Relaxed structures from a DFT study of I on Se's site in free-standing monolayer 2H-WSe2

They can include metastable forms and reference structures, such as a clean host or a free molecule. Learned potentials proposed many of the starting structures, and made any amorphous part.

A slab (ISe71W36, charge +2, net moment 1 μB), relaxed in r2SCAN+rVV10:
108
Lattice="19.7951 0 0 -9.8975 17.143 0 0 0 19" pbc="T T F"
Se 9.896 7.619 7.645
Se 3.284 1.915 7.714
Se 6.592 1.904 7.667
Se 9.896 1.905 7.652
Se 13.205 1.908 7.665
Se 16.513 1.911 7.711
Se -1.648 4.745 7.713
Se 1.651 4.743 7.712
Se 4.942 4.759 7.672
Se 8.248 4.764 7.651
Se 11.551 4.759 7.65
Se 14.849 4.759 7.676
Se -3.296 7.61 7.664
Se -0.002 7.599 7.683
Se 3.299 7.614 7.668
Se 6.599 7.615 7.651
Se 13.2 7.619 7.651
Se -4.951 10.475 7.652
Se -1.647 10.471 7.658
Se 1.651 10.468 7.656
Se 4.947 10.476 7.652
Se 8.251 10.48 7.65
Se 11.547 10.476 7.652
Se -6.601 13.34 7.665
Se -3.303 13.335 7.657
Se -0.002 13.333 7.652
Se 3.306 13.338 7.656
Se 6.605 13.336 7.667
Se 9.896 13.339 7.674
Se -8.263 16.198 7.715
Se -4.968 16.2 7.68
Se -1.654 16.196 7.656
Se 1.656 16.191 7.656
Se 4.964 16.2 7.684
Se 8.266 16.201 7.711
Se -0.002 1.905 7.812
W 9.901 0.001 9.32
W 13.192 0.006 9.334
W 8.25 2.862 9.321
W 11.544 2.857 9.321
W 6.6 5.714 9.325
W 9.903 5.716 9.314
W 13.188 5.72 9.325
W -4.948 8.572 9.322
W -1.655 8.573 9.334
W 1.65 8.571 9.334
W 4.958 8.574 9.322
W 8.248 8.574 9.315
W 11.545 8.567 9.315
W -6.599 11.428 9.322
W -3.302 11.424 9.32
W 0.005 11.428 9.321
W 3.298 11.431 9.321
W 6.598 11.42 9.322
W 9.9 11.423 9.325
W -4.947 14.285 9.334
W -1.651 14.289 9.32
W 1.649 14.282 9.32
W 4.951 14.281 9.334
W -3.3 17.141 9.334
W 3.296 0.003 9.374
W 16.502 0 9.374
W 1.688 2.881 9.416
W 4.965 2.864 9.352
W 14.836 2.858 9.352
W 18.103 2.882 9.415
W 0.004 5.71 9.374
W 3.309 5.723 9.352
W 16.485 5.723 9.352
W 8.245 14.277 9.352
W 11.549 14.267 9.352
W 9.897 17.096 9.416
Se 3.362 1.905 11.047
Se 6.623 1.902 11.002
Se 9.896 1.905 10.988
Se 13.174 1.906 11.004
Se 16.435 1.9 11.049
Se -1.677 4.817 11.047
Se 1.68 4.816 11.05
Se 4.97 4.775 11.013
Se 8.257 4.767 10.987
Se 11.541 4.763 10.988
Se 14.822 4.774 11.009
Se -3.31 7.638 11.005
Se -0.002 7.64 11.012
Se 3.313 7.641 11.002
Se 6.607 7.621 10.988
Se 9.896 7.619 10.982
Se 13.192 7.626 10.988
Se -4.951 10.476 10.989
Se -1.648 10.485 10.99
Se 1.652 10.481 10.993
Se 4.947 10.476 10.989
Se 8.249 10.469 10.989
Se 11.549 10.466 10.987
Se -6.584 13.314 11.004
Se -3.292 13.327 10.99
Se -0.002 13.334 10.987
Se 3.294 13.331 10.993
Se 6.588 13.31 11.002
Se 9.896 13.307 11.011
Se -8.215 16.136 11.047
Se -4.932 16.18 11.014
Se -1.642 16.19 10.991
Se 1.644 16.185 10.991
Se 4.929 16.18 11.01
Se 8.216 16.139 11.05
I -0.001 1.906 11.355

A slab (ISe71W36, charge +1), relaxed in r2SCAN+rVV10:
108
Lattice="19.7951 0 0 -9.8975 17.143 0 0 0 19" pbc="T T F"
Se 3.287 1.914 7.711
Se 6.595 1.906 7.672
Se 9.897 1.905 7.66
Se 13.2 1.906 7.668
Se 16.508 1.914 7.707
Se -1.651 4.747 7.707
Se 1.652 4.747 7.71
Se 4.948 4.761 7.677
Se 8.247 4.763 7.66
Se 11.548 4.763 7.658
Se 14.848 4.761 7.674
Se -3.299 7.616 7.669
Se 0.001 7.603 7.684
Se 3.3 7.615 7.671
Se 6.6 7.618 7.66
Se 9.898 7.619 7.656
Se 13.196 7.619 7.659
Se -4.949 10.476 7.66
Se -1.649 10.472 7.663
Se 1.65 10.472 7.664
Se 4.95 10.475 7.66
Se 8.25 10.476 7.66
Se 11.547 10.476 7.66
Se -6.601 13.336 7.671
Se -3.303 13.336 7.664
Se 0 13.333 7.661
Se 3.303 13.335 7.663
Se 6.602 13.335 7.67
Se 9.899 13.335 7.677
Se -8.261 16.196 7.711
Se -4.963 16.199 7.686
Se -1.654 16.193 7.664
Se 1.653 16.192 7.663
Se 4.963 16.198 7.683
Se 8.264 16.196 7.709
Se 0 1.905 7.803
W 6.601 0.002 9.338
W 9.898 0.001 9.327
W 13.195 0.002 9.335
W 8.252 2.86 9.328
W 11.544 2.86 9.327
W 14.832 2.861 9.349
W 6.604 5.717 9.332
W 9.898 5.716 9.323
W 13.191 5.717 9.329
W 16.485 5.724 9.349
W -1.652 8.572 9.336
W 1.653 8.572 9.337
W 4.954 8.573 9.328
W 8.25 8.57 9.324
W 11.546 8.57 9.323
W 14.842 8.573 9.327
W -3.299 11.428 9.327
W 0.001 11.428 9.327
W 3.301 11.428 9.327
W 6.6 11.423 9.328
W 9.898 11.422 9.331
W 13.197 11.424 9.328
W -4.95 14.283 9.338
W -1.649 14.286 9.328
W 1.651 14.286 9.327
W 4.95 14.282 9.336
W 3.295 0.002 9.372
W 16.5 0.002 9.368
W 1.689 2.881 9.408
W 4.962 2.862 9.353
W 18.105 2.88 9.406
W 0 5.71 9.369
W 3.311 5.724 9.352
W 8.246 14.271 9.351
W 11.551 14.271 9.352
W 9.897 17.097 9.408
Se 3.357 1.903 11.044
Se 6.62 1.905 11.006
Se 9.898 1.905 10.993
Se 13.176 1.904 11.003
Se 16.436 1.903 11.04
Se -1.678 4.814 11.04
Se 1.677 4.814 11.042
Se 4.969 4.774 11.012
Se 8.256 4.765 10.994
Se 11.542 4.764 10.993
Se 14.826 4.773 11.009
Se -3.31 7.637 11.003
Se 0 7.636 11.01
Se 3.31 7.638 11.005
Se 6.605 7.623 10.994
Se 9.899 7.619 10.99
Se 13.191 7.623 10.993
Se -4.948 10.475 10.993
Se -1.649 10.481 10.995
Se 1.651 10.482 10.995
Se 4.95 10.476 10.993
Se 8.248 10.469 10.994
Se 11.549 10.468 10.994
Se -6.587 13.314 11.006
Se -3.294 13.33 10.996
Se 0.001 13.333 10.992
Se 3.295 13.33 10.995
Se 6.588 13.315 11.004
Se 9.898 13.31 11.012
Se -8.217 16.14 11.043
Se 8.217 16.14 11.041
Se -4.934 16.182 11.013
Se -1.644 16.188 10.996
Se 1.645 16.188 10.995
Se 4.934 16.182 11.009
I -0.002 1.905 11.344

A slab (ISe71W36, net moment 1 μB), relaxed in r2SCAN+rVV10:
108
Lattice="19.7951 0 0 -9.8975 17.143 0 0 0 19" pbc="T T F"
Se 3.28 1.92 7.648
Se 6.592 1.905 7.606
Se 9.898 1.904 7.596
Se 13.204 1.905 7.605
Se 16.516 1.92 7.648
Se -1.645 4.741 7.649
Se 1.647 4.742 7.648
Se 4.943 4.759 7.611
Se 8.246 4.76 7.593
Se 11.55 4.76 7.593
Se 14.854 4.759 7.612
Se -3.295 7.613 7.603
Se 0 7.599 7.62
Se 3.295 7.613 7.604
Se 6.596 7.616 7.589
Se 9.898 7.616 7.584
Se 13.2 7.616 7.589
Se -4.944 10.474 7.588
Se -1.647 10.47 7.596
Se 1.648 10.47 7.596
Se 4.945 10.474 7.588
Se 8.246 10.473 7.581
Se 11.549 10.473 7.581
Se -6.592 13.331 7.586
Se -3.298 13.335 7.592
Se 0 13.333 7.594
Se 3.298 13.335 7.592
Se 6.593 13.331 7.587
Se 9.898 13.333 7.586
Se -8.235 16.185 7.592
Se -4.958 16.202 7.612
Se -1.651 16.192 7.597
Se 1.652 16.192 7.597
Se 4.959 16.202 7.612
Se 8.234 16.183 7.591
Se 0.001 1.909 7.733
W 8.249 8.571 9.249
W 11.547 8.571 9.249
W -6.598 11.425 9.249
W 6.598 11.424 9.249
W 9.898 11.422 9.245
W 9.894 17.061 9.249
W 3.291 0.002 9.29
W 6.602 -0.002 9.269
W 9.898 -0.002 9.262
W 13.193 -0.002 9.269
W 16.505 0 9.29
W 4.96 2.862 9.285
W 8.25 2.858 9.262
W 11.546 2.858 9.262
W 14.836 2.861 9.285
W -3.305 5.724 9.285
W 0.001 5.711 9.312
W 3.305 5.723 9.285
W 6.602 5.718 9.262
W 9.898 5.715 9.254
W 13.194 5.717 9.262
W -4.951 8.574 9.257
W -1.651 8.573 9.27
W 1.652 8.573 9.27
W 4.952 8.574 9.257
W -3.298 11.429 9.256
W 0 11.428 9.259
W 3.299 11.429 9.256
W -8.241 14.276 9.254
W -4.948 14.282 9.259
W -1.649 14.285 9.259
W 1.65 14.285 9.259
W 4.948 14.281 9.26
W 8.241 14.277 9.254
W 1.677 2.888 9.356
W 18.12 2.886 9.356
Se 6.617 1.902 10.937
Se 9.898 1.904 10.926
Se 13.179 1.902 10.937
Se 4.967 4.773 10.943
Se 8.254 4.766 10.924
Se 11.542 4.765 10.924
Se 14.829 4.773 10.943
Se -3.309 7.639 10.936
Se 0 7.64 10.947
Se 3.31 7.639 10.936
Se 6.605 7.626 10.921
Se 9.898 7.622 10.915
Se 13.191 7.626 10.921
Se -4.952 10.479 10.919
Se -1.651 10.484 10.926
Se 1.651 10.484 10.926
Se 4.952 10.479 10.919
Se 8.25 10.474 10.913
Se 11.546 10.474 10.913
Se -6.597 13.322 10.92
Se -3.298 13.331 10.923
Se 0 13.333 10.924
Se 3.298 13.331 10.923
Se 6.597 13.322 10.92
Se 9.898 13.32 10.912
Se -8.247 16.156 10.94
Se -4.943 16.18 10.934
Se -1.645 16.186 10.93
Se 1.646 16.186 10.93
Se 4.944 16.18 10.933
Se 8.245 16.156 10.943
Se 3.353 1.899 10.972
Se 16.443 1.897 10.972
Se -1.676 4.816 10.984
Se 1.677 4.817 10.985
I 0.001 1.988 11.419

A slab (ISe71W36, net moment 1 μB), relaxed in r2SCAN+rVV10:
108
Lattice="19.7951 0 0 -9.8975 17.143 0 0 0 19" pbc="T T F"
Se 3.315 1.895 7.587
Se 6.606 1.9 7.585
Se 9.903 1.902 7.587
Se 13.205 1.904 7.604
Se 16.516 1.911 7.649
Se -1.653 4.737 7.647
Se 1.649 4.775 7.589
Se 4.95 4.761 7.583
Se 8.253 4.761 7.579
Se 11.553 4.761 7.589
Se 14.853 4.757 7.611
Se -3.296 7.612 7.605
Se -0.005 7.604 7.61
Se 3.299 7.625 7.584
Se 6.601 7.622 7.579
Se 9.901 7.62 7.584
Se 13.2 7.617 7.593
Se -4.947 10.476 7.595
Se -1.649 10.473 7.596
Se 1.648 10.476 7.591
Se 4.95 10.481 7.587
Se 8.25 10.48 7.588
Se 11.548 10.479 7.592
Se -6.602 13.338 7.604
Se -3.3 13.333 7.596
Se 0.001 13.333 7.593
Se 3.304 13.338 7.595
Se 6.602 13.34 7.603
Se 9.898 13.34 7.61
Se -8.27 16.199 7.645
Se -4.962 16.192 7.61
Se -1.649 16.188 7.59
Se 1.657 16.191 7.596
Se 4.966 16.2 7.62
Se 8.265 16.205 7.649
Se -0.004 1.902 7.73
W 1.723 2.892 9.243
W 8.253 2.859 9.248
W 6.605 5.717 9.243
W 9.899 5.714 9.248
W 4.953 8.573 9.247
W 8.249 8.571 9.248
W 3.296 0.008 9.287
W 6.604 0 9.257
W 9.899 -0.001 9.255
W 13.196 0 9.27
W 16.499 0.001 9.312
W 4.962 2.855 9.251
W 11.545 2.858 9.257
W 14.836 2.858 9.285
W 0.003 5.706 9.288
W 3.305 5.725 9.251
W 13.193 5.715 9.262
W 16.487 5.72 9.285
W -4.95 8.572 9.261
W -1.649 8.575 9.268
W 1.654 8.573 9.258
W 11.548 8.571 9.253
W -6.598 11.426 9.261
W -3.297 11.429 9.261
W 0.001 11.428 9.258
W 3.3 11.429 9.255
W 6.599 11.425 9.256
W 9.897 11.424 9.261
W -4.945 14.282 9.267
W -1.648 14.285 9.258
W 1.651 14.285 9.259
W 4.949 14.283 9.27
W 8.244 14.275 9.284
W 11.55 14.274 9.284
W 18.108 2.865 9.356
W 9.887 17.108 9.355
Se 3.331 1.92 10.939
Se 6.609 1.908 10.918
Se 9.894 1.905 10.918
Se 13.175 1.904 10.936
Se 1.68 4.777 10.936
Se 4.961 4.768 10.91
Se 8.249 4.764 10.912
Se 11.539 4.763 10.921
Se 14.828 4.771 10.944
Se -3.305 7.636 10.936
Se 0.008 7.628 10.932
Se 3.309 7.624 10.918
Se 6.602 7.618 10.911
Se 9.895 7.617 10.914
Se 13.191 7.622 10.924
Se -4.948 10.476 10.925
Se -1.647 10.482 10.929
Se 1.652 10.477 10.922
Se 4.949 10.471 10.918
Se 8.246 10.467 10.92
Se 11.548 10.47 10.923
Se -6.586 13.319 10.936
Se -3.292 13.332 10.928
Se 0.001 13.333 10.923
Se 3.294 13.327 10.926
Se 6.588 13.314 10.936
Se 9.898 13.313 10.942
Se -4.936 16.191 10.931
Se -1.646 16.191 10.922
Se 1.643 16.188 10.926
Se 4.932 16.179 10.948
Se 16.436 1.9 10.984
Se -1.669 4.812 10.972
Se -8.213 16.148 10.97
Se 8.215 16.14 10.983
I -0.075 1.862 11.421

A slab (ISe71W36, net moment 1 μB), relaxed in HSE06:
108
Lattice="19.7233 0 0 -9.8616 17.0809 0 0 0 19" pbc="T T F"
Se 3.267 1.915 7.647
Se 6.568 1.899 7.604
Se 9.862 1.897 7.594
Se 13.156 1.899 7.604
Se 16.457 1.916 7.648
Se 4.925 4.741 7.609
Se 8.216 4.743 7.591
Se 11.508 4.743 7.591
Se 14.799 4.741 7.609
Se -3.282 7.585 7.6
Se 0 7.571 7.617
Se 3.283 7.585 7.6
Se 6.571 7.588 7.587
Se 9.862 7.588 7.581
Se 13.152 7.588 7.587
Se -4.926 10.435 7.584
Se -1.641 10.431 7.592
Se 1.641 10.431 7.592
Se 4.926 10.435 7.584
Se 8.216 10.435 7.576
Se 11.508 10.435 7.576
Se -6.566 13.281 7.58
Se -3.285 13.287 7.588
Se 0 13.285 7.59
Se 3.285 13.287 7.588
Se 6.566 13.281 7.58
Se 9.862 13.285 7.579
Se -8.195 16.124 7.58
Se -4.937 16.143 7.607
Se -1.645 16.134 7.595
Se 1.645 16.134 7.595
Se 4.937 16.143 7.607
Se 8.195 16.124 7.58
Se 0 1.904 7.719
Se -1.639 4.719 7.652
Se 1.64 4.72 7.651
W 9.862 5.695 9.248
W 8.219 8.541 9.241
W 11.505 8.541 9.241
W -6.573 11.384 9.241
W -3.286 11.387 9.248
W 3.286 11.387 9.248
W 6.573 11.384 9.241
W 9.862 11.382 9.236
W -8.208 14.225 9.241
W 8.209 14.225 9.241
W 9.862 17 9.223
W 3.286 0.003 9.282
W 6.578 -0.001 9.263
W 9.862 -0.001 9.256
W 13.145 -0.001 9.263
W 16.438 0.003 9.282
W 8.22 2.848 9.256
W 11.503 2.848 9.256
W 4.941 2.852 9.28
W 14.782 2.852 9.281
W 0 5.692 9.307
W 3.295 5.703 9.279
W 6.578 5.696 9.257
W 13.146 5.697 9.257
W 16.428 5.703 9.279
W -4.933 8.543 9.25
W -1.645 8.542 9.264
W 1.645 8.542 9.264
W 4.933 8.543 9.25
W 0 11.387 9.252
W -4.929 14.23 9.251
W -1.643 14.233 9.252
W 1.643 14.233 9.252
W 4.93 14.23 9.251
W 1.665 2.868 9.354
W 18.06 2.867 9.354
Se 6.593 1.895 10.928
Se 9.862 1.898 10.917
Se 13.13 1.895 10.928
Se 8.224 4.749 10.915
Se 11.5 4.749 10.915
Se 4.949 4.757 10.935
Se 14.774 4.757 10.935
Se -3.298 7.612 10.926
Se 0 7.613 10.939
Se 3.298 7.612 10.926
Se 6.581 7.599 10.911
Se 9.862 7.596 10.905
Se 13.143 7.599 10.911
Se -4.934 10.442 10.908
Se -1.645 10.446 10.916
Se 1.645 10.446 10.916
Se 4.934 10.442 10.908
Se 8.22 10.438 10.901
Se 11.503 10.438 10.901
Se -6.574 13.275 10.908
Se -3.287 13.282 10.912
Se 0 13.284 10.914
Se 3.287 13.282 10.912
Se 6.574 13.275 10.907
Se 9.862 13.276 10.896
Se -8.22 16.103 10.921
Se -4.924 16.12 10.924
Se -1.639 16.127 10.92
Se 1.639 16.127 10.919
Se 4.924 16.12 10.924
Se 8.221 16.103 10.921
Se 3.341 1.887 10.963
Se 16.383 1.887 10.963
Se -1.672 4.798 10.972
Se 1.673 4.799 10.972
I 0.001 2.007 11.424

A slab (ISe71W36, charge -1, net moment 2 μB), relaxed in r2SCAN+rVV10:
108
Lattice="19.7951 0 0 -9.8975 17.143 0 0 0 19" pbc="T T F"
Se 3.298 1.906 7.585
Se 6.596 1.903 7.57
Se 9.899 1.902 7.561
Se 13.202 1.903 7.569
Se 16.499 1.906 7.581
Se -1.648 4.762 7.582
Se 1.65 4.759 7.584
Se 4.944 4.758 7.571
Se 8.248 4.761 7.557
Se 11.55 4.761 7.557
Se 14.854 4.759 7.57
Se -3.294 7.619 7.569
Se 0.002 7.603 7.586
Se 3.297 7.617 7.57
Se 6.598 7.619 7.557
Se 9.899 7.62 7.555
Se 13.201 7.619 7.557
Se -4.944 10.479 7.562
Se -1.646 10.476 7.565
Se 1.65 10.475 7.565
Se 4.948 10.478 7.562
Se 8.249 10.479 7.557
Se 11.55 10.479 7.557
Se -6.596 13.338 7.57
Se -3.298 13.336 7.565
Se 0.002 13.334 7.567
Se 3.301 13.336 7.565
Se 6.6 13.338 7.569
Se 9.9 13.341 7.571
Se -8.247 16.192 7.583
Se -4.962 16.2 7.587
Se -1.65 16.19 7.565
Se 1.653 16.19 7.564
Se 4.965 16.2 7.586
Se 8.251 16.192 7.582
Se 0.002 1.906 7.709
W 4.954 2.855 9.241
W 8.254 2.86 9.225
W 11.545 2.86 9.225
W 14.845 2.856 9.239
W -3.298 5.719 9.239
W 3.3 5.719 9.241
W 6.604 5.717 9.225
W 9.899 5.713 9.219
W 13.194 5.717 9.224
W -4.951 8.574 9.225
W -1.648 8.579 9.235
W 1.651 8.579 9.235
W 4.954 8.574 9.225
W 8.248 8.572 9.219
W 11.55 8.573 9.22
W -6.597 11.425 9.226
W -3.294 11.431 9.229
W 0.002 11.428 9.23
W 3.298 11.431 9.229
W 6.6 11.425 9.225
W 9.899 11.424 9.225
W -8.242 14.284 9.241
W -4.94 14.283 9.236
W -1.649 14.287 9.231
W 1.653 14.287 9.23
W 4.944 14.283 9.235
W 8.246 14.284 9.24
W -3.291 17.139 9.236
W 0.002 17.14 9.229
W 3.295 17.14 9.235
W 3.288 0.008 9.263
W 16.511 0.009 9.261
W 1.72 2.897 9.276
W 18.077 2.899 9.27
W 0.001 5.7 9.262
W 9.899 17.063 9.271
Se 3.342 1.909 10.938
Se 6.613 1.905 10.897
Se 9.9 1.906 10.889
Se 13.186 1.906 10.896
Se 16.458 1.91 10.935
Se -1.673 4.795 10.935
Se 1.675 4.796 10.937
Se 4.962 4.769 10.898
Se 8.253 4.765 10.888
Se 11.545 4.765 10.887
Se 14.836 4.769 10.897
Se -3.304 7.63 10.896
Se 0.001 7.626 10.902
Se 3.307 7.63 10.897
Se 6.604 7.621 10.888
Se 9.899 7.619 10.882
Se 13.194 7.621 10.888
Se -4.947 10.476 10.89
Se -1.648 10.482 10.898
Se 1.652 10.482 10.898
Se 4.951 10.477 10.89
Se 8.25 10.472 10.888
Se 11.549 10.472 10.888
Se -6.59 13.323 10.897
Se -3.293 13.331 10.899
Se 0.002 13.334 10.893
Se 3.297 13.331 10.898
Se 6.594 13.323 10.897
Se 9.899 13.32 10.898
Se -8.231 16.154 10.937
Se -4.941 16.188 10.903
Se -1.643 16.189 10.898
Se 1.647 16.189 10.898
Se 4.945 16.188 10.902
Se 8.234 16.154 10.936
I 0.007 1.908 11.445

A slab (ISe71W36, charge -1), relaxed in r2SCAN+rVV10:
108
Lattice="19.7951 0 0 -9.8975 17.143 0 0 0 19" pbc="T T F"
Se -0.008 1.894 7.317
Se 3.296 1.911 7.363
Se 6.602 1.9 7.377
Se 9.905 1.903 7.392
Se 13.213 1.899 7.405
Se 1.655 4.756 7.36
Se 4.955 4.765 7.371
Se 8.254 4.76 7.384
Se 11.553 4.758 7.401
Se 14.847 4.761 7.407
Se -3.291 7.6 7.407
Se -0.007 7.596 7.393
Se 3.298 7.623 7.377
Se 6.601 7.624 7.383
Se 9.902 7.62 7.392
Se 13.201 7.618 7.402
Se -4.949 10.475 7.399
Se -1.65 10.47 7.399
Se 1.649 10.475 7.391
Se 4.951 10.482 7.391
Se 8.249 10.482 7.401
Se 11.549 10.479 7.402
Se -6.61 13.348 7.408
Se -3.305 13.335 7.399
Se 0.003 13.334 7.394
Se 3.311 13.344 7.406
Se 6.602 13.35 7.407
Se 9.898 13.334 7.408
Se -4.971 16.195 7.394
Se -1.65 16.189 7.392
Se 1.665 16.194 7.406
Se 4.987 16.212 7.428
Se 16.58 1.942 7.528
Se -1.652 4.674 7.476
Se -8.322 16.23 7.477
Se 8.319 16.242 7.525
W 1.595 2.831 8.963
W 4.952 2.862 9.032
W 8.245 2.854 9.049
W 3.305 5.712 9.032
W 6.6 5.714 9.041
W 1.648 8.563 9.049
W 4.946 8.569 9.048
W 3.293 0.025 9.063
W 6.591 0.001 9.05
W 9.897 0.001 9.058
W 13.209 0 9.081
W 16.497 0 9.137
W 11.549 2.849 9.064
W 14.812 2.885 9.09
W 0.022 5.695 9.061
W 9.896 5.714 9.055
W 13.199 5.714 9.069
W 16.464 5.712 9.089
W -4.941 8.571 9.065
W -1.642 8.562 9.064
W 8.248 8.569 9.055
W 11.547 8.571 9.062
W -6.594 11.433 9.066
W -3.299 11.428 9.061
W 0.002 11.428 9.057
W 3.3 11.426 9.057
W 6.593 11.433 9.064
W 9.899 11.429 9.069
W 8.257 14.243 9.091
W -4.952 14.296 9.065
W -1.648 14.286 9.057
W 1.649 14.285 9.063
W 4.955 14.296 9.081
W 11.531 14.259 9.09
W 0.023 0.204 9.193
W -1.449 2.772 9.191
Se 3.255 1.941 10.69
Se 6.585 1.908 10.711
Se 9.888 1.905 10.721
Se 1.658 4.707 10.693
Se -1.639 4.773 10.75
Se 4.948 4.76 10.699
Se 8.241 4.76 10.712
Se 11.538 4.761 10.724
Se -3.292 7.625 10.738
Se 0.012 7.601 10.722
Se 3.296 7.604 10.71
Se 6.594 7.613 10.712
Se 9.894 7.616 10.722
Se 13.196 7.623 10.728
Se -4.946 10.477 10.728
Se -1.645 10.474 10.722
Se 1.65 10.467 10.716
Se 4.945 10.466 10.72
Se 8.244 10.468 10.724
Se 11.551 10.472 10.729
Se -6.589 13.334 10.738
Se -3.298 13.337 10.723
Se -0.002 13.331 10.724
Se 3.296 13.327 10.727
Se -4.957 16.208 10.724
Se -1.657 16.194 10.717
Se 1.644 16.189 10.727
Se 13.182 1.902 10.751
Se 16.475 1.934 10.761
Se 14.829 4.773 10.758
Se 6.589 13.32 10.75
Se 9.9 13.312 10.759
Se -8.231 16.19 10.751
Se 4.939 16.184 10.771
Se 8.258 16.154 10.764
I -0.19 1.783 11.683

A slab (ISe71W36, charge -1), relaxed in HSE06:
108
Lattice="19.7233 0 0 -9.8616 17.0809 0 0 0 19" pbc="T T F"
Se -0.021 1.884 7.367
Se 3.297 1.897 7.356
Se 6.582 1.894 7.382
Se 9.87 1.897 7.399
Se 13.165 1.893 7.418
Se 4.94 4.75 7.375
Se 8.227 4.745 7.389
Se 11.515 4.743 7.41
Se 14.799 4.742 7.421
Se 1.649 4.754 7.354
Se -3.279 7.569 7.422
Se -0.006 7.574 7.4
Se 3.288 7.6 7.381
Se 6.58 7.599 7.389
Se 9.868 7.595 7.401
Se 13.155 7.59 7.413
Se -4.931 10.438 7.41
Se -1.645 10.433 7.407
Se 1.643 10.44 7.397
Se 4.934 10.446 7.399
Se 8.221 10.447 7.41
Se 11.508 10.444 7.413
Se -6.589 13.303 7.422
Se -3.293 13.287 7.408
Se 0.003 13.287 7.402
Se 3.298 13.296 7.413
Se 6.579 13.301 7.418
Se 9.862 13.292 7.422
Se -4.95 16.135 7.401
Se -1.642 16.13 7.398
Se 1.658 16.136 7.414
Se 4.964 16.151 7.438
Se 16.515 1.927 7.537
Se -1.642 4.66 7.484
Se -8.29 16.175 7.485
Se 8.282 16.185 7.536
W 1.617 2.834 8.947
W 4.934 2.851 9.03
W 3.292 5.694 9.03
W 6.579 5.696 9.042
W 3.287 0.03 9.064
W 6.571 0.002 9.052
W 9.861 0.001 9.061
W 13.158 -0.001 9.087
W 8.217 2.846 9.051
W 11.506 2.841 9.07
W 14.764 2.87 9.099
W 0.027 5.679 9.063
W 9.862 5.695 9.059
W 13.153 5.694 9.077
W 16.414 5.686 9.1
W -4.924 8.54 9.073
W -1.635 8.534 9.07
W 1.644 8.536 9.051
W 4.93 8.539 9.051
W 8.219 8.54 9.059
W 11.507 8.541 9.068
W -6.571 11.392 9.073
W -3.287 11.387 9.068
W 0.002 11.388 9.061
W 3.288 11.385 9.061
W 6.57 11.39 9.069
W 9.864 11.39 9.077
W -4.932 14.245 9.07
W -1.642 14.235 9.062
W 1.643 14.233 9.068
W 4.934 14.242 9.087
W 8.224 14.198 9.1
W 11.488 14.219 9.1
W 6.567 17.076 9.147
W 0.018 0.172 9.211
W -1.482 2.776 9.21
Se 3.242 1.939 10.686
Se 6.56 1.904 10.707
Se 9.85 1.899 10.721
Se 1.656 4.686 10.687
Se 4.93 4.744 10.692
Se 8.211 4.744 10.711
Se 11.497 4.745 10.727
Se -3.279 7.597 10.739
Se 0.017 7.577 10.721
Se 3.285 7.576 10.707
Se 6.571 7.586 10.711
Se 9.859 7.589 10.723
Se 13.149 7.596 10.732
Se -4.927 10.44 10.731
Se -1.638 10.437 10.725
Se 1.645 10.429 10.717
Se 4.926 10.428 10.721
Se 8.214 10.43 10.727
Se 11.51 10.436 10.732
Se -6.565 13.289 10.74
Se -3.285 13.29 10.726
Se -0.002 13.284 10.725
Se 3.281 13.277 10.729
Se -1.65 16.137 10.717
Se 1.634 16.13 10.729
Se -4.935 16.153 10.722
Se 13.13 1.896 10.752
Se 16.401 1.917 10.773
Se -1.623 4.769 10.762
Se 14.778 4.754 10.763
Se 6.563 13.269 10.752
Se 9.863 13.267 10.763
Se -8.187 16.136 10.762
Se 4.911 16.12 10.776
Se 8.215 16.091 10.774
I -0.228 1.762 11.646
